Relaxed crystal structures

UAuSb2 (P4/nmm), relaxed in r2SCAN:
{"group": "P4/nmm", "origin": 2, "cell": {"a": 4.42, "c": 10.124}, "sites": [["U", "2c", 0.25, 0.25, 0.2559], ["Au", "2a", 0.75, 0.25, 0], ["Sb", "2b", 0.75, 0.25, 0.5], ["Sb", "2c", 0.25, 0.25, 0.8171]]}

USbAs (P4/nmm), relaxed in r2SCAN:
{"group": "P4/nmm", "origin": 2, "cell": {"a": 4.16, "c": 8.615}, "sites": [["U", "2c", 0.25, 0.25, 0.3025], ["Sb", "2a", 0.75, 0.25, 0], ["As", "2c", 0.25, 0.25, 0.6398]]}

Th2USb2As3 (P4/nmm), relaxed in r2SCAN:
{"group": "P4/nmm", "origin": 2, "cell": {"a": 4.228, "c": 23.836}, "sites": [["Th", "2c", 0.25, 0.25, 0.0741], ["As", "2c", 0.25, 0.25, 0.9487], ["Sb", "4f", 0.75, 0.25, 0.1884], ["Th", "2c", 0.25, 0.25, 0.7004], ["As", "2c", 0.25, 0.25, 0.3222], ["U", "2c", 0.25, 0.25, 0.4406], ["As", "2c", 0.25, 0.25, 0.5639]]}

ThU2Sb2As3 (P4/nmm), relaxed in r2SCAN:
{"group": "P4/nmm", "origin": 2, "cell": {"a": 4.205, "c": 23.422}, "sites": [["U", "2c", 0.25, 0.25, 0.0716], ["As", "2c", 0.25, 0.25, 0.9489], ["Sb", "4f", 0.75, 0.25, 0.1828], ["Th", "2c", 0.25, 0.25, 0.7036], ["As", "2c", 0.25, 0.25, 0.3188], ["U", "2c", 0.25, 0.25, 0.4398], ["As", "2c", 0.25, 0.25, 0.5652]]}
